Relaxed crystal structures

Hf2CAs (P63/mmc), relaxed in r2SCAN:
{"group": "P6_3/mmc", "cell": {"a": 3.447, "c": 12.309}, "sites": [["Hf", "4f", "1/3", "2/3", 0.6003], ["C", "2a", 0, 0, 0], ["As", "2c", "1/3", "2/3", 0.25]]}

Hf2CS (P63/mmc), relaxed in r2SCAN:
{"group": "P6_3/mmc", "cell": {"a": 3.382, "c": 12.006}, "sites": [["Hf", "4f", "1/3", "2/3", 0.5995], ["C", "2a", 0, 0, 0], ["S", "2c", "1/3", "2/3", 0.25]]}

Hf2BTe (P63/mmc), relaxed in r2SCAN:
{"group": "P6_3/mmc", "cell": {"a": 3.618, "c": 13.192}, "sites": [["Hf", "4f", "1/3", "2/3", 0.5917], ["B", "2a", 0, 0, 0], ["Te", "2c", "1/3", "2/3", 0.25]]}

Hf2SnN (P63/mmc), relaxed in r2SCAN:
{"group": "P6_3/mmc", "cell": {"a": 3.252, "c": 14.504}, "sites": [["Hf", "4f", "1/3", "2/3", 0.5861], ["N", "2a", 0, 0, 0], ["Sn", "2c", "1/3", "2/3", 0.25]]}

HfN (P63/mmc), relaxed in r2SCAN:
{"group": "P6_3/mmc", "cell": {"a": 3.169, "c": 10.852}, "sites": [["Hf", "4f", "1/3", "2/3", 0.6167], ["N", "2a", 0, 0, 0], ["N", "2c", "1/3", "2/3", 0.25]]}

HfN (P63/mmc), relaxed in r2SCAN:
{"group": "P6_3/mmc", "cell": {"a": 3.171, "c": 10.684}, "sites": [["Hf", "2a", 0, 0, 0], ["Hf", "2c", "1/3", "2/3", 0.25], ["N", "4f", "1/3", "2/3", 0.6179]]}

HfTiN2 (P63/mmc), relaxed in r2SCAN:
{"group": "P6_3/mmc", "cell": {"a": 3.094, "c": 10.312}, "sites": [["Hf", "2a", 0, 0, 0], ["Ti", "2c", "1/3", "2/3", 0.25], ["N", "4f", "1/3", "2/3", 0.6231]]}

HfZrN2 (P63/mmc), relaxed in r2SCAN:
{"group": "P6_3/mmc", "cell": {"a": 3.193, "c": 10.767}, "sites": [["Hf", "2a", 0, 0, 0], ["Zr", "2c", "1/3", "2/3", 0.25], ["N", "4f", "1/3", "2/3", 0.615]]}

Hf2CBi (P63/mmc), relaxed in r2SCAN:
{"group": "P6_3/mmc", "cell": {"a": 3.443, "c": 14.135}, "sites": [["Hf", "4f", "1/3", "2/3", 0.5824], ["C", "2a", 0, 0, 0], ["Bi", "2c", "1/3", "2/3", 0.25]]}

HfZrS2 (P63/mmc), relaxed in r2SCAN:
{"group": "P6_3/mmc", "cell": {"a": 3.423, "c": 13.948}, "sites": [["Zr", "2a", 0, 0, 0], ["Hf", "2c", "1/3", "2/3", 0.25], ["S", "4f", "1/3", "2/3", 0.6296]]}

HfS (P63/mmc), relaxed in r2SCAN:
{"group": "P6_3/mmc", "cell": {"a": 3.385, "c": 7.005}, "sites": [["S", "2a", 0, 0, 0], ["Hf", "2c", "1/3", "2/3", 0.25]]}

Hf2CP (P63/mmc), relaxed in PBEsol:
{"group": "P6_3/mmc", "cell": {"a": 3.379, "c": 11.971}, "sites": [["Hf", "4f", "1/3", "2/3", 0.6042], ["C", "2a", 0, 0, 0], ["P", "2c", "1/3", "2/3", 0.25]]}

HfNbN2 (P63/mmc), relaxed in PBEsol:
{"group": "P6_3/mmc", "cell": {"a": 3.064, "c": 10.746}, "sites": [["Hf", "2a", 0, 0, 0], ["Nb", "2c", "1/3", "2/3", 0.25], ["N", "4f", "1/3", "2/3", 0.6257]]}

HfNbN2 (P63/mmc), relaxed in r2SCAN:
{"group": "P6_3/mmc", "cell": {"a": 3.088, "c": 10.81}, "sites": [["Hf", "2a", 0, 0, 0], ["Nb", "2c", "1/3", "2/3", 0.25], ["N", "4f", "1/3", "2/3", 0.6233]]}
